Relaxed structures: R-3m YOF(0001) on P42/mnm TiO2(110)

6 cells of YOF(0001) on 4 of TiO2(110), with [10-10] along [1-10]; the film is strained by +4.2% and −1.1% in the plane and −1.2% along its normal. The learned potential PET-MAD placed the film on the substrate, for up to three pairs of terminations. DFT then relaxed up to 6 Å on each side of the interface, with the rest of the substrate held and the rest of the film rigid, and the same atoms of each slab alone.

The strained slab of R-3m YOF(0001) alone (36 F, 36 O and 36 Y atoms), relaxed in r2SCAN+rVV10:
108
Lattice="0 6.4877 0 -11.8296 0 0 0 0 30.72" pbc="T T F"
F -8.383 1.472 6.741
F -4.439 1.472 6.741
F -0.496 1.472 6.741
F -10.354 4.716 6.741
F -6.411 4.716 6.741
F -2.468 4.716 6.741
Y -10.355 0.345 7.779
Y -6.411 0.345 7.779
Y -2.468 0.345 7.779
Y -8.383 3.589 7.779
Y -4.44 3.589 7.779
Y -0.497 3.589 7.779
O -10.354 2.54 8.325
O -6.411 2.54 8.325
O -2.468 2.54 8.325
O -8.383 5.784 8.325
O -4.44 5.784 8.325
O -0.496 5.784 8.325
O -10.355 0.319 10.006
O -6.412 0.319 10.006
O -2.469 0.319 10.006
O -8.383 3.562 10.006
O -4.44 3.562 10.006
O -0.497 3.562 10.006
Y -10.355 2.507 10.551
Y -6.412 2.507 10.551
Y -2.469 2.507 10.551
Y -8.384 5.751 10.551
Y -4.44 5.751 10.551
Y -0.497 5.751 10.551
F -8.383 1.409 11.581
F -4.44 1.409 11.581
F -0.497 1.409 11.581
F -10.355 4.652 11.581
F -6.412 4.652 11.581
F -2.469 4.652 11.581
F -10.355 2.433 12.946
F -6.411 2.433 12.946
F -2.468 2.433 12.946
F -8.383 5.676 12.946
F -4.44 5.676 12.946
F -0.497 5.676 12.946
Y -8.383 1.353 13.973
Y -4.439 1.353 13.973
Y -0.496 1.353 13.973
Y -10.354 4.597 13.973
Y -6.411 4.597 13.973
Y -2.468 4.597 13.973
O -10.354 0.296 14.511
O -6.411 0.296 14.511
O -2.468 0.296 14.511
O -8.383 3.54 14.511
O -4.44 3.54 14.511
O -0.496 3.54 14.511
O -8.383 1.346 16.229
O -4.44 1.346 16.229
O -0.497 1.346 16.229
O -10.355 4.59 16.229
O -6.411 4.59 16.229
O -2.468 4.59 16.229
Y -10.354 0.289 16.766
Y -6.411 0.289 16.766
Y -2.468 0.289 16.766
Y -8.383 3.533 16.766
Y -4.44 3.533 16.766
Y -0.496 3.533 16.766
F -10.355 2.453 17.794
F -6.411 2.453 17.794
F -2.468 2.453 17.794
F -8.383 5.697 17.794
F -4.44 5.697 17.794
F -0.496 5.697 17.794
F -10.355 0.27 19.149
F -6.411 0.27 19.149
F -2.468 0.27 19.149
F -8.383 3.514 19.149
F -4.44 3.514 19.149
F -0.497 3.514 19.149
Y -10.357 2.411 20.19
Y -6.414 2.411 20.19
Y -2.471 2.411 20.19
Y -8.386 5.654 20.19
Y -4.442 5.654 20.19
Y -0.499 5.654 20.19
O -8.383 1.356 20.735
O -4.44 1.356 20.735
O -0.496 1.356 20.735
O -10.355 4.6 20.735
O -6.411 4.6 20.735
O -2.468 4.6 20.735
O -10.354 2.378 22.416
O -6.411 2.378 22.416
O -2.468 2.378 22.416
O -8.382 5.622 22.416
O -4.439 5.622 22.416
O -0.496 5.622 22.416
Y -8.384 1.329 22.967
Y -4.441 1.329 22.967
Y -0.498 1.329 22.967
Y -10.356 4.573 22.967
Y -6.412 4.573 22.967
Y -2.469 4.573 22.967
F -10.352 0.205 24.005
F -6.408 0.205 24.005
F -2.465 0.205 24.005
F -8.38 3.449 24.005
F -4.437 3.449 24.005
F -0.493 3.449 24.005
